Relaxed structures: I4/mcm Pt3Ge(101) on C2/m Pt3Si(11-1)

1 cell of Pt3Ge(101) on 1 of Pt3Si(11-1), with [010] along [1-10]; the film is strained by +0.7% and −0.9% in the plane and +0.7% along its normal. The learned potential PET-MAD placed the film on the substrate, for up to three pairs of terminations. DFT then relaxed up to 6 Å on each side of the interface, with the rest of the substrate held and the rest of the film rigid, and the same atoms of each slab alone.

The interface (6 Ge, 36 Pt and 6 Si atoms), relaxed in r2SCAN+rVV10:
48
Lattice="5.4894 0 0 2.6844 4.8663 0 0 0 38.4" pbc="T T F"
Pt 2.304 0.436 6.66
Si 6.675 2.482 6.926
Pt 7.788 4.627 6.88
Pt 4.258 2.485 7.117
Si 3.747 4.311 8.728
Pt 6.086 3.842 8.893
Pt 2.306 1.595 9.063
Pt 5.016 1.266 9.566
Pt 2.727 3.638 10.808
Pt 5.386 3.337 11.425
Si 3.914 0.581 11.502
Pt 1.542 1.043 11.617
Pt 3.599 2.229 13.246
Si 6.715 2.692 13.361
Pt 7.925 4.798 13.422
Pt 5.116 4.514 14.031
Pt 5.598 1.964 15.283
Pt 2.81 1.716 15.814
Si 4.029 3.781 15.999
Pt 7.181 4.334 16.027
Pt 1.057 0.621 17.716
Pt 5.46 3.166 17.834
Si 3.484 0.605 17.911
Pt 2.692 2.895 18.364
Pt 4.719 1.185 19.795
Pt 1.983 0.942 20.345
Ge 3.78 3.519 20.439
Pt 6.343 3.538 20.383
Pt 8.023 4.729 22.291
Pt 3.574 2.028 22.426
Ge 6.427 2.052 22.41
Pt 5.258 4.312 22.834
Pt 1.839 3.003 24.484
Ge 3.513 0.334 24.943
Pt 0.875 0.376 24.867
Pt 4.564 2.536 24.968
Pt 2.508 1.603 26.89
Ge 3.601 3.795 26.971
Pt 6.195 3.765 26.998
Pt 5.259 1.125 27.367
Pt 4.494 4.769 29.048
Pt 3.598 2.099 29.369
Pt 7.171 4.255 29.537
Ge 6.116 2.057 29.561
Pt 5.107 3.338 31.49
Pt 0.593 0.591 31.556
Ge 3.622 0.607 31.738
Pt 2.411 2.707 31.738

The strained slab of I4/mcm Pt3Ge(101) alone (6 Ge and 18 Pt atoms), relaxed in r2SCAN+rVV10:
24
Lattice="5.4894 0 0 2.6844 4.8663 0 0 0 25.6" pbc="T T F"
Pt 4.719 1.451 6.98
Ge 3.486 3.543 6.996
Pt 6.528 3.567 7.176
Pt 1.985 0.817 7.253
Ge 6.441 2.095 9.181
Pt 8.056 4.768 9.226
Pt 3.517 2.067 9.341
Pt 5.268 4.28 9.684
Pt 1.838 2.982 11.36
Ge 3.526 0.331 11.764
Pt 0.894 0.364 11.763
Pt 4.585 2.53 11.837
Pt 2.529 1.596 13.759
Ge 3.621 3.789 13.84
Pt 6.215 3.759 13.867
Pt 5.28 1.119 14.236
Pt 4.514 4.762 15.918
Pt 3.618 2.092 16.238
Ge 6.137 2.051 16.43
Pt 7.191 4.248 16.406
Pt 0.613 0.584 18.425
Pt 5.127 3.332 18.359
Ge 3.643 0.6 18.607
Pt 2.431 2.701 18.607

The interface (6 Ge, 36 Pt and 6 Si atoms), relaxed in r2SCAN+rVV10:
48
Lattice="5.4894 0 0 2.6844 4.8663 0 0 0 38.4" pbc="T T F"
Pt 0.743 0.55 6.684
Si 3.998 1.022 6.817
Pt 5.319 3.171 7.007
Pt 2.534 2.888 7.157
Pt 2.672 0.453 8.683
Si 6.566 2.346 9.004
Pt 5.412 0.145 9.238
Pt 4.169 2.687 9.5
Pt 6.249 3.845 10.942
Pt 2.315 1.568 11.193
Si 3.87 4.335 11.191
Pt 5.026 1.307 11.762
Pt 2.685 3.602 13.048
Pt 5.386 3.358 13.578
Si 3.88 0.601 13.655
Pt 1.511 1.065 13.804
Pt 3.584 2.246 15.397
Si 6.697 2.7 15.565
Pt 7.887 4.816 15.594
Pt 5.08 4.535 16.171
Pt 5.533 1.998 17.469
Pt 2.746 1.73 17.951
Si 3.958 3.839 18.138
Pt 7.097 4.332 18.154
Pt 0.951 0.705 19.842
Pt 5.333 3.299 20.043
Ge 3.781 0.726 20.258
Pt 2.595 2.914 20.424
Pt 5.184 0.148 22.26
Pt 2.434 0.678 22.524
Ge 6.757 2.849 22.57
Pt 4.323 2.853 22.581
Pt 5.807 1.601 24.553
Ge 4.226 4.346 24.768
Pt 6.718 4.327 24.791
Pt 3.048 2.178 24.944
Ge 4.011 0.918 26.946
Pt 5.104 3.111 26.866
Pt 1.417 0.949 26.974
Pt 2.353 3.589 27.343
Pt 5.803 4.812 29.024
Pt 4.014 2.615 29.344
Pt 0.441 0.459 29.513
Ge 1.496 2.657 29.536
Pt 2.505 1.375 31.465
Pt 7.019 4.123 31.532
Pt 5.201 2.006 31.713
Ge 3.99 4.107 31.714
